Relaxed point defects in LiAl5Te2Sb4 (C2)

Each is one defect in a periodic cell, named by the atoms that it adds and removes. Nearby atoms may have rearranged, and its site needn't be the most stable one. Unless it was free, the lattice is the bulk crystal's, which may come from another functional.

Li in place of one Sb atom (Al20Li5Sb15Te8, charge -3, atomic moments summing to 0.3 μB), loosely relaxed in r2SCAN+rVV10:
48
Lattice="-9.216 -3.0726 0.0032 0 -12.2906 0 -0.0324 -6.1453 12.3729" pbc="T T T"
Li -6.071 -12.291 0.043
Al -9.163 -9.322 0.006
Li -6.001 -6.192 0.03
Li -3.063 -3.142 0.005
Li -3.14 -9.219 0.07
Al -9.186 -3.16 0.109
Te -7.61 -13.87 1.628
Te -7.645 -7.713 1.586
Sb -1.445 -7.709 1.61
Sb -1.566 -1.577 1.569
Te -4.536 -4.659 1.674
Te -4.593 -10.813 1.763
Al -6.105 -15.492 3.244
Al -6.103 -9.227 3.221
Al -2.93 -6.132 3.172
Al -9.161 -6.043 3.163
Li -2.826 -9.469 3.294
Al -2.743 -12.295 3.43
Al -0.021 -9.348 3.376
Sb -4.602 -13.812 4.668
Sb -7.629 -10.732 4.731
Sb -4.516 -7.665 4.725
Sb -1.485 -4.546 4.715
Sb -7.754 -16.808 4.781
Al -1.242 -10.941 5.043
Al -2.896 -9.361 6.245
Al -6.138 -6.069 6.189
Al -3.047 -15.284 6.272
Al -6.127 -12.295 6.31
Al -9.192 -9.186 6.258
Sb -7.915 -13.845 7.497
Sb -1.422 -13.59 7.5
Sb -4.622 -16.824 7.782
Sb -4.615 -10.681 7.825
Sb -7.679 -7.59 7.768
Sb -1.552 -7.633 7.805
Al -6.322 -15.219 9.156
Al -0.049 -15.141 9.193
Al -3.048 -12.37 9.175
Al -9.069 -12.207 9.252
Al -6.21 -9.166 9.338
Al -3.081 -6.092 9.302
Te -4.6 -13.853 10.713
Sb -7.612 -16.879 10.827
Te -1.485 -10.783 10.8
Te -4.565 -7.668 10.812
Te -1.493 -16.862 10.879
Sb -7.617 -10.735 10.95

Li in place of one Al atom (Al19Li5Sb16Te8, charge -1, atomic moments summing to 0.5 μB), relaxed in r2SCAN+rVV10:
48
Lattice="-9.216 -3.0726 0.0032 0 -12.2906 0 -0.0324 -6.1453 12.3729" pbc="T T T"
Li -6.069 -12.336 0.009
Al -9.127 -9.333 0.031
Li -5.989 -6.067 0.035
Li -2.984 -3.05 0.062
Te -7.54 -7.751 1.427
Sb -1.624 -7.615 1.497
Te -7.744 -13.764 1.583
Te -4.653 -10.744 1.621
Te -4.572 -4.473 1.693
Sb -1.451 -1.347 1.674
Li -9.204 -6.303 2.88
Al -3.08 -12.181 3.133
Al -6.167 -9.217 3.12
Al -0.104 -9.07 3.101
Al -6.203 -15.337 3.202
Al -3.004 -6.052 3.18
Sb -7.84 -16.869 4.551
Sb -4.669 -7.587 4.606
Sb -4.641 -13.741 4.652
Sb -7.71 -10.71 4.674
Sb -1.58 -10.632 4.687
Sb -1.496 -4.503 4.658
Al -6.233 -6.027 6.119
Al -3.102 -15.353 6.151
Al -9.224 -15.281 6.155
Al -6.157 -12.22 6.221
Al -3.155 -9.109 6.196
Al -0.071 -6.081 6.19
Sb -4.68 -16.819 7.719
Sb -1.57 -13.767 7.664
Sb -7.722 -13.738 7.737
Sb -7.692 -7.617 7.688
Sb -4.638 -10.658 7.774
Sb -1.56 -7.654 7.75
Al -9.176 -18.303 9.199
Al -3.074 -12.262 9.218
Al -3.133 -6.111 9.199
Al -6.23 -15.304 9.282
Al -9.176 -12.162 9.327
Al -6.218 -9.132 9.307
Te -1.584 -16.79 10.729
Te -4.611 -13.759 10.721
Sb -7.634 -16.933 10.839
Te -1.483 -10.759 10.84
Te -4.535 -7.673 10.787
Sb -7.664 -10.671 10.931
Al -0.104 -18.38 12.322
Li -3.201 -15.341 12.37

Al in place of one Te atom (Al21Li4Sb16Te7, charge +1, atomic moments summing to 0.7 μB), relaxed in r2SCAN+rVV10:
48
Lattice="-9.216 -3.0726 0.0032 0 -12.2906 0 -0.0324 -6.1453 12.3729" pbc="T T T"
Li -3.286 -9.319 0.015
Li -2.836 -2.778 0.022
Li -5.963 -6.097 0.095
Li -6.468 -12.716 0.201
Sb -1.668 -7.663 1.417
Te -7.696 -7.654 1.535
Te -4.453 -4.39 1.55
Te -4.864 -10.904 1.573
Sb -1.203 -13.36 1.691
Al -8.422 -14.438 2.08
Al -6.1 -15.344 3.111
Al -3.124 -12.124 3.132
Al -6.183 -9.234 3.139
Al -0.12 -9.034 3.081
Al -9.188 -6.063 3.133
Al -3.02 -6.052 3.067
Sb -4.608 -13.749 4.625
Sb -4.627 -7.591 4.555
Sb -1.536 -4.522 4.642
Sb -7.632 -16.872 4.682
Sb -7.723 -10.714 4.684
Sb -1.582 -10.629 4.671
Al -3.087 -15.293 6.184
Al -6.14 -12.232 6.202
Al -0.021 -12.22 6.153
Al -9.227 -9.123 6.214
Al -3.13 -9.088 6.185
Al -6.096 -6.114 6.22
Sb -4.626 -16.806 7.735
Sb -7.689 -13.784 7.701
Sb -1.546 -13.753 7.698
Sb -4.61 -10.661 7.723
Sb -7.681 -7.594 7.746
Sb -1.564 -7.61 7.723
Al -9.168 -12.18 9.225
Al -3.095 -12.249 9.223
Al -3.148 -6.123 9.212
Al -9.158 -18.257 9.261
Al -6.22 -15.334 9.306
Al -6.152 -9.149 9.27
Te -1.611 -16.795 10.706
Te -4.608 -13.783 10.727
Sb -7.552 -10.79 10.821
Te -1.514 -10.687 10.793
Te -4.613 -7.613 10.803
Sb -7.612 -16.923 10.949
Al -9.173 -9.159 11.991
Al -0.044 -12.348 12.346

Al in place of one Te atom (Al21Li4Sb16Te7, charge +3), relaxed in r2SCAN+rVV10:
48
Lattice="-9.216 -3.0726 0.0032 0 -12.2906 0 -0.0324 -6.1453 12.3729" pbc="T T T"
Li -5.981 -6.116 0.068
Li -6.405 -12.669 0.19
Sb -1.646 -7.684 1.352
Te -4.864 -10.87 1.533
Te -7.682 -7.657 1.502
Te -4.501 -4.402 1.525
Sb -1.239 -13.387 1.689
Al -8.638 -14.676 2.743
Al -2.999 -6.057 3.027
Al -3.176 -12.103 3.08
Al -6.168 -9.213 3.109
Al -9.193 -6.134 3.078
Al -5.959 -15.369 3.221
Al -0.134 -8.862 3.152
Sb -4.598 -7.581 4.509
Sb -7.677 -16.861 4.621
Sb -1.549 -10.649 4.612
Sb -1.537 -4.53 4.615
Sb -4.565 -13.699 4.669
Sb -7.665 -10.669 4.711
Al -9.221 -15.276 6.207
Al -3.03 -15.277 6.178
Al -6.11 -12.196 6.23
Al -9.21 -9.086 6.201
Al -3.097 -9.018 6.182
Al -6.02 -6.083 6.19
Sb -4.612 -16.749 7.703
Sb -7.655 -13.751 7.703
Sb -1.525 -13.744 7.716
Sb -4.558 -10.623 7.706
Sb -1.52 -7.578 7.716
Sb -7.654 -7.533 7.681
Al -9.087 -18.222 9.246
Al -9.146 -12.166 9.227
Al -3.067 -12.215 9.222
Al -6.118 -9.067 9.216
Al -3.15 -6.087 9.162
Al -6.19 -15.301 9.31
Te -1.595 -16.76 10.675
Te -4.584 -13.739 10.716
Sb -7.502 -10.736 10.803
Te -1.488 -10.668 10.792
Te -4.582 -7.57 10.778
Sb -7.561 -16.906 10.946
Al -0.296 -6.424 11.754
Li -3.331 -15.463 12.348
Al -9.229 -15.413 12.309
Li -2.937 -8.987 12.356

Al in place of one Te atom (Al21Li4Sb16Te7, charge +5), relaxed in r2SCAN+rVV10:
48
Lattice="-9.216 -3.0726 0.0032 0 -12.2906 0 -0.0324 -6.1453 12.3729" pbc="T T T"
Al -9.126 -9.298 0.094
Li -5.93 -6.102 0.102
Li -6.613 -12.784 0.632
Sb -1.599 -7.753 1.387
Te -4.891 -10.83 1.512
Te -7.612 -7.658 1.53
Te -4.459 -4.362 1.501
Sb -1.296 -13.444 1.667
Al -8.679 -14.731 2.707
Al -3.202 -12.106 3.05
Al -2.987 -6.059 2.986
Al -9.203 -6.156 3.053
Al -5.93 -15.388 3.22
Al -6.147 -9.219 3.163
Al -0.077 -8.926 3.178
Sb -4.56 -7.579 4.512
Sb -7.685 -16.866 4.581
Sb -1.555 -10.685 4.615
Sb -1.519 -4.565 4.589
Sb -4.566 -13.687 4.665
Sb -7.642 -10.709 4.745
Al -2.97 -15.259 6.111
Al -6.023 -6.079 6.145
Al -9.182 -15.28 6.188
Al -3.072 -9.03 6.179
Al -0.04 -6.088 6.175
Al -6.053 -12.185 6.277
Sb -4.569 -16.724 7.603
Sb -7.676 -7.583 7.577
Sb -7.664 -13.72 7.705
Sb -1.498 -13.717 7.705
Sb -4.514 -10.598 7.759
Sb -1.536 -7.614 7.772
Al -3.18 -6.054 9.149
Al -9.135 -18.385 9.174
Al -6.026 -15.211 9.223
Al -6.182 -9.075 9.205
Al -9.116 -12.155 9.301
Al -3.004 -12.198 9.267
Sb -7.608 -16.809 10.681
Te -1.611 -16.784 10.697
Te -4.534 -13.707 10.746
Te -4.953 -7.254 10.723
Te -1.41 -10.704 10.84
Sb -7.471 -10.73 10.855
Al -0.286 -6.443 11.787
Li -3.092 -8.858 12.227
Li -3.318 -15.456 12.351

Al in place of one Te atom (Al21Li4Sb16Te7, charge -1), relaxed in r2SCAN+rVV10:
48
Lattice="-9.216 -3.0726 0.0032 0 -12.2906 0 -0.0324 -6.1453 12.3729" pbc="T T T"
Al -0.042 -6.206 0.009
Li -6.538 -12.765 0.125
Li -3.261 -9.333 0.059
Li -5.95 -6.08 0.093
Li -2.759 -2.706 0.126
Sb -1.691 -7.635 1.481
Te -4.877 -10.946 1.597
Te -7.702 -7.65 1.556
Te -4.422 -4.382 1.575
Sb -1.077 -13.248 1.659
Al -8.236 -14.262 1.942
Al -6.185 -15.316 3.03
Al -0.099 -9.146 3.001
Al -3.061 -12.164 3.134
Al -9.2 -5.981 3.14
Al -3.032 -6.033 3.084
Al -6.2 -9.262 3.161
Sb -4.617 -13.782 4.597
Sb -4.643 -7.605 4.58
Sb -7.575 -16.89 4.707
Sb -7.782 -10.738 4.672
Sb -1.619 -10.595 4.691
Sb -1.525 -4.501 4.656
Al -0.026 -12.229 6.084
Al -3.114 -15.294 6.183
Al -6.154 -12.247 6.154
Al -9.228 -9.13 6.223
Al -3.164 -9.129 6.204
Al -6.137 -6.155 6.252
Sb -4.644 -16.833 7.745
Sb -7.716 -13.798 7.662
Sb -1.549 -13.748 7.678
Sb -4.652 -10.69 7.733
Sb -1.593 -7.621 7.717
Sb -7.693 -7.63 7.806
Al -3.109 -12.264 9.221
Al -9.186 -12.205 9.201
Al -3.151 -6.132 9.233
Al -9.202 -18.267 9.272
Al -6.251 -15.335 9.281
Al -6.183 -9.22 9.318
Te -1.611 -16.822 10.715
Te -4.613 -13.818 10.727
Sb -7.615 -10.841 10.815
Te -1.54 -10.687 10.795
Te -4.611 -7.657 10.813
Sb -7.649 -16.902 10.936
Al -8.869 -21.181 12.002

Al in place of one Te atom (Al21Li4Sb16Te7, charge -3), relaxed in r2SCAN+rVV10:
48
Lattice="-9.216 -3.0726 0.0032 0 -12.2906 0 -0.0324 -6.1453 12.3729" pbc="T T T"
Li -6.063 -6.155 0.01
Li -3.169 -3.159 0.026
Al -0.003 -6.224 0.077
Al -9.045 -15.25 0.306
Al -7.551 -13.515 1.316
Sb -1.629 -1.518 1.469
Te -7.714 -7.634 1.601
Sb -1.627 -7.619 1.561
Te -4.537 -10.607 1.72
Te -4.691 -4.601 1.688
Al -6.388 -15.124 2.877
Al -9.148 -12.355 2.886
Al -3.072 -6.063 3.118
Al -0.103 -2.905 3.128
Al -3.032 -12.285 3.154
Al -6.182 -9.213 3.212
Sb -7.656 -16.813 4.624
Sb -4.684 -13.806 4.593
Sb -7.775 -10.742 4.645
Sb -1.538 -10.664 4.623
Sb -4.649 -7.599 4.673
Sb -1.553 -4.533 4.687
Al -6.153 -12.226 6.146
Al -0.034 -12.24 6.145
Al -3.144 -15.282 6.179
Al -9.216 -9.155 6.216
Al -3.131 -9.216 6.172
Al -6.209 -6.08 6.216
Sb -4.663 -16.827 7.747
Sb -1.544 -13.809 7.731
Sb -7.725 -13.739 7.675
Sb -1.572 -7.672 7.687
Sb -4.68 -10.688 7.776
Sb -7.717 -7.61 7.792
Al -3.117 -12.295 9.219
Al -3.102 -6.136 9.202
Al -6.292 -15.314 9.254
Al -9.173 -12.172 9.282
Al -9.217 -18.352 9.377
Al -6.278 -9.214 9.374
Te -4.631 -13.828 10.728
Te -4.573 -7.682 10.731
Te -1.56 -16.953 10.804
Te -1.531 -10.761 10.794
Sb -7.624 -16.891 10.936
Sb -7.741 -10.748 10.957
Li -3.105 -15.343 12.33
Li -5.843 -18.297 12.353

Al in place of one Te atom (Al21Li4Sb16Te7, charge +2, atomic moments summing to 0.4 μB), relaxed in r2SCAN+rVV10:
48
Lattice="-9.216 -3.0726 0.0032 0 -12.2906 0 -0.0324 -6.1453 12.3729" pbc="T T T"
Li -3.281 -9.303 0.001
Li -2.851 -2.813 0.019
Li -5.961 -6.12 0.097
Li -6.349 -12.627 0.204
Sb -1.667 -7.658 1.389
Te -7.692 -7.648 1.524
Te -4.442 -4.412 1.521
Te -4.838 -10.842 1.577
Sb -1.183 -13.314 1.735
Al -8.449 -14.493 2.386
Al -2.999 -6.053 3.048
Al -6.024 -15.349 3.091
Al -3.155 -12.083 3.145
Al -6.181 -9.204 3.147
Al -0.11 -8.982 3.062
Al -9.17 -6.092 3.128
Sb -4.608 -7.571 4.543
Sb -4.592 -13.739 4.63
Sb -1.534 -4.517 4.633
Sb -7.643 -16.833 4.652
Sb -7.709 -10.7 4.681
Sb -1.56 -10.621 4.668
Al -3.058 -15.273 6.18
Al -6.126 -12.213 6.193
Al -0.015 -12.204 6.178
Al -9.214 -9.109 6.198
Al -3.113 -9.057 6.186
Al -6.071 -6.074 6.192
Sb -4.624 -16.766 7.714
Sb -7.662 -13.765 7.693
Sb -1.53 -13.745 7.713
Sb -4.594 -10.644 7.714
Sb -7.668 -7.559 7.704
Sb -1.54 -7.587 7.721
Al -9.151 -12.178 9.212
Al -3.082 -12.228 9.221
Al -6.136 -9.093 9.232
Al -3.159 -6.097 9.172
Al -9.107 -18.236 9.251
Al -6.203 -15.31 9.309
Te -1.605 -16.777 10.697
Te -4.592 -13.758 10.723
Sb -7.511 -10.767 10.815
Te -1.492 -10.674 10.788
Te -4.58 -7.598 10.79
Sb -7.582 -16.909 10.954
Al -0.304 -6.451 11.762
Al -9.246 -15.417 12.338

Al in place of one Te atom (Al21Li4Sb16Te7, charge +4, atomic moments summing to 0.5 μB), relaxed in r2SCAN+rVV10:
48
Lattice="-9.216 -3.0726 0.0032 0 -12.2906 0 -0.0324 -6.1453 12.3729" pbc="T T T"
Al -9.18 -9.259 0.057
Li -5.945 -6.108 0.076
Li -6.585 -12.73 0.479
Sb -1.626 -7.73 1.381
Te -4.891 -10.845 1.515
Te -7.641 -7.642 1.519
Te -4.476 -4.387 1.516
Sb -1.264 -13.408 1.676
Al -8.646 -14.694 2.712
Al -2.99 -6.06 3.012
Al -3.193 -12.104 3.057
Al -6.161 -9.209 3.139
Al -9.206 -6.14 3.068
Al -5.93 -15.39 3.229
Al -0.102 -8.895 3.176
Sb -4.578 -7.579 4.508
Sb -7.684 -16.858 4.597
Sb -1.557 -10.667 4.611
Sb -1.532 -4.544 4.603
Sb -4.564 -13.689 4.666
Sb -7.654 -10.68 4.731
Al -2.997 -15.259 6.147
Al -9.205 -15.277 6.196
Al -3.088 -9.024 6.18
Al -6.017 -6.077 6.162
Al -0.018 -6.042 6.187
Al -6.086 -12.189 6.251
Sb -4.582 -16.74 7.648
Sb -7.647 -7.567 7.624
Sb -7.657 -13.741 7.7
Sb -1.499 -13.736 7.72
Sb -4.529 -10.62 7.73
Sb -1.524 -7.599 7.738
Al -3.162 -6.077 9.144
Al -9.104 -18.332 9.2
Al -6.088 -15.245 9.249
Al -3.031 -12.211 9.241
Al -6.139 -9.079 9.203
Al -9.128 -12.164 9.251
Te -1.597 -16.786 10.683
Te -4.543 -13.73 10.735
Sb -7.607 -16.823 10.807
Sb -7.481 -10.742 10.819
Te -1.449 -10.682 10.82
Te -4.773 -7.407 10.757
Al -0.288 -6.452 11.761
Li -3.313 -15.474 12.347
Li -3.039 -8.914 12.277

Al in place of one Li atom (Al21Li3Sb16Te8, charge +1, atomic moments summing to 0.3 μB), relaxed in r2SCAN+rVV10:
48
Lattice="-9.216 -3.0726 0.0032 0 -12.2906 0 -0.0324 -6.1453 12.3729" pbc="T T T"
Li -6.034 -6.149 0.042
Al -0.042 -6.157 0.089
Te -4.677 -10.763 1.526
Sb -1.65 -7.667 1.494
Sb -1.589 -1.468 1.476
Te -7.733 -13.736 1.616
Te -7.706 -7.626 1.571
Te -4.626 -4.536 1.639
Al -3.017 -12.263 3.099
Al -6.214 -9.213 3.13
Al -3.037 -6.071 3.101
Al -0.073 -2.924 3.087
Al -6.092 -15.334 3.194
Al -0.147 -9.058 3.166
Sb -4.624 -7.631 4.583
Sb -1.532 -4.528 4.642
Sb -7.694 -16.836 4.654
Sb -4.611 -13.703 4.663
Sb -7.693 -10.719 4.675
Sb -1.596 -10.678 4.676
Al -9.227 -15.272 6.186
Al -3.079 -15.292 6.171
Al -9.228 -9.151 6.179
Al -3.132 -9.155 6.189
Al -6.135 -6.097 6.166
Al -6.13 -12.19 6.256
Sb -4.608 -16.832 7.718
Sb -1.533 -13.768 7.713
Sb -7.7 -13.737 7.739
Sb -1.526 -7.662 7.69
Sb -7.685 -7.607 7.704
Sb -4.627 -10.621 7.812
Al -9.172 -18.343 9.247
Al -6.13 -15.26 9.249
Al -3.076 -12.248 9.222
Al -3.038 -6.109 9.164
Al -9.159 -12.146 9.311
Al -6.264 -9.147 9.323
Te -1.508 -16.86 10.77
Te -4.572 -13.77 10.752
Te -1.528 -10.707 10.807
Te -4.599 -7.558 10.781
Sb -7.68 -16.777 10.858
Sb -7.625 -10.717 10.943
Al -6.236 -18.432 12.318
Li -3.155 -15.39 12.29
Al -9.245 -9.242 12.363
Li -3.157 -9.211 12.371

Te in place of one Sb atom (Al40Li8Sb31Te17, charge +1), relaxed in r2SCAN+rVV10:
96
Lattice="0 12.2906 0 -0.0324 0 12.3729 18.4321 0 -0.0064" pbc="T T T"
Li 6.141 0.051 -0.001
Li 3.166 3.067 0.026
Al 0.013 6.12 0.007
Li 12.397 6.138 0.029
Li 3.201 9.24 0.045
Al 0.006 12.26 0.006
Li 12.416 12.285 0.036
Sb 16.813 4.674 1.47
Sb 7.592 7.744 1.472
Sb 16.813 10.81 1.471
Te 1.512 1.602 1.566
Te 13.804 1.602 1.63
Te 7.684 1.668 1.561
Te 4.577 4.671 1.622
Te 10.724 4.661 1.568
Te 13.785 7.749 1.63
Te 1.528 7.754 1.561
Te 10.733 10.818 1.554
Te 4.615 10.868 1.625
Al 3.046 0.038 3.144
Al 15.416 0.084 3.094
Al 12.311 3.112 3.148
Al 18.352 3.225 3.073
Al 15.406 6.235 3.089
Al 9.142 6.316 3.071
Al 6.17 9.298 3.083
Al 18.36 9.367 3.074
Al 9.218 0.071 3.156
Al 6.111 3.227 3.178
Al 3.05 6.195 3.161
Al 12.298 9.257 3.166
Sb 4.591 1.617 4.637
Sb 13.825 4.713 4.627
Sb 4.601 7.785 4.626
Sb 16.899 7.777 4.644
Sb 13.829 10.858 4.627
Sb 10.755 1.607 4.668
Sb 16.901 1.632 4.651
Sb 1.518 4.663 4.664
Sb 7.701 4.719 4.657
Sb 10.744 7.734 4.662
Sb 1.523 10.808 4.667
Sb 7.659 10.835 4.656
Al 0.002 0.093 6.198
Al 6.116 0.074 6.19
Al 12.308 0.063 6.207
Al 15.338 3.146 6.173
Al 3.073 3.158 6.211
Al 9.213 3.161 6.201
Al -0.005 6.239 6.195
Al 6.112 6.232 6.179
Al 12.304 6.217 6.206
Al 3.076 9.294 6.21
Al 9.222 9.301 6.193
Al 15.344 9.293 6.173
Sb 1.533 1.63 7.746
Sb 7.678 1.591 7.712
Sb 13.808 1.633 7.749
Sb 10.737 4.704 7.738
Sb 16.896 4.663 7.71
Sb 7.673 7.745 7.72
Sb 1.519 7.782 7.739
Sb 13.817 7.777 7.745
Sb 10.741 10.845 7.733
Sb 16.899 10.811 7.711
Sb 4.594 4.716 7.75
Sb 4.59 10.855 7.758
Al 15.346 0.03 9.217
Al 6.111 3.098 9.21
Al 15.348 6.175 9.22
Al 6.114 9.255 9.231
Al 3.007 0.071 9.308
Al 9.264 0.133 9.288
Al 0.056 3.222 9.303
Al 12.232 3.15 9.288
Al 3 6.226 9.291
Al 9.281 6.304 9.296
Al 12.236 9.288 9.283
Al 0.054 9.368 9.309
Te 13.84 4.654 10.747
Te 13.84 10.8 10.743
Te 4.639 1.589 10.764
Te 16.906 1.577 10.792
Te 7.668 4.652 10.804
Te 4.618 7.733 10.753
Te 16.904 7.723 10.799
Te 7.689 10.804 10.811
Sb 10.821 1.548 10.913
Sb 1.602 4.654 10.916
Sb 10.827 7.723 10.915
Sb 1.602 10.792 10.927
Al 9.254 3.105 12.306
Li 15.276 3.069 12.342
Li 6.045 6.155 12.349
Li 15.268 9.212 12.345
Al 9.191 9.177 12.367

Sb in place of one Te atom (Al40Li8Sb33Te15, charge -1), relaxed in r2SCAN+rVV10:
96
Lattice="0 12.2906 0 -0.0324 0 12.3729 18.4321 0 -0.0064" pbc="T T T"
Li 12.402 0.007 0.019
Al 9.221 3.043 0.001
Li 3.246 3.13 0.007
Al 0.006 6.102 0.013
Li 12.394 6.148 0.017
Li 3.177 9.231 0.02
Al 9.231 9.196 -0.002
Al 0.072 0.025 0.076
Sb 16.81 10.804 1.446
Sb 7.588 1.601 1.473
Sb 1.58 1.688 1.461
Sb 16.811 4.668 1.486
Sb 7.605 7.751 1.471
Te 13.803 1.602 1.629
Te 4.613 4.725 1.643
Te 10.738 4.67 1.557
Te 1.515 7.749 1.56
Te 13.778 7.751 1.632
Te 4.578 10.82 1.638
Te 10.737 10.829 1.558
Al -0.006 3.155 2.999
Al 2.988 0.117 3.058
Al 15.431 0.078 3.085
Al 9.136 0.156 3.071
Al 12.294 3.115 3.147
Al 6.163 3.152 3.102
Al 15.41 6.235 3.079
Al 9.143 6.296 3.068
Al 6.171 9.31 3.079
Al 18.359 9.39 3.071
Al 3.05 6.189 3.164
Al 12.281 9.268 3.151
Sb 4.583 1.619 4.612
Sb 16.907 1.648 4.628
Sb 1.501 4.656 4.65
Sb 7.678 4.706 4.637
Sb 13.826 4.714 4.622
Sb 4.6 7.791 4.625
Sb 16.9 7.781 4.637
Sb 1.541 10.832 4.642
Sb 7.673 10.852 4.639
Sb 13.824 10.86 4.618
Sb 10.741 1.595 4.651
Sb 10.737 7.739 4.655
Al -0.002 0.094 6.169
Al 6.108 0.088 6.158
Al 12.298 0.075 6.192
Al 3.075 3.15 6.182
Al 15.344 3.138 6.16
Al 9.214 3.169 6.174
Al 0.001 6.232 6.179
Al 6.111 6.223 6.161
Al 12.3 6.221 6.193
Al 3.067 9.309 6.188
Al 9.208 9.315 6.177
Al 15.339 9.293 6.161
Sb 1.522 1.634 7.73
Sb 7.685 1.593 7.694
Sb 13.807 1.633 7.738
Sb 4.587 4.711 7.736
Sb 10.738 4.708 7.725
Sb 16.899 4.659 7.703
Sb 7.674 7.742 7.699
Sb 1.517 7.786 7.717
Sb 13.815 7.778 7.74
Sb 16.894 10.812 7.693
Sb 4.59 10.861 7.74
Sb 10.737 10.852 7.725
Al 15.354 0.038 9.208
Al 6.121 3.102 9.195
Al 15.35 6.172 9.212
Al 6.116 9.257 9.207
Al 2.988 0.064 9.295
Al 9.269 0.153 9.288
Al 12.225 3.147 9.277
Al 0.049 3.206 9.308
Al 2.99 6.226 9.272
Al 9.265 6.298 9.285
Al 12.229 9.294 9.274
Al 0.054 9.368 9.289
Te 4.634 1.585 10.724
Te 13.839 4.654 10.739
Te 4.619 7.733 10.732
Te 13.841 10.802 10.733
Te 16.904 1.554 10.788
Te 7.688 4.648 10.784
Te 16.905 7.719 10.787
Te 7.688 10.799 10.79
Sb 10.814 1.582 10.906
Sb 1.604 4.653 10.906
Sb 10.814 7.727 10.899
Sb 1.569 10.792 10.912
Li 15.285 3.068 12.336
Li 6.068 6.163 12.329
Li 15.263 9.205 12.338
Li 6.041 12.286 12.345
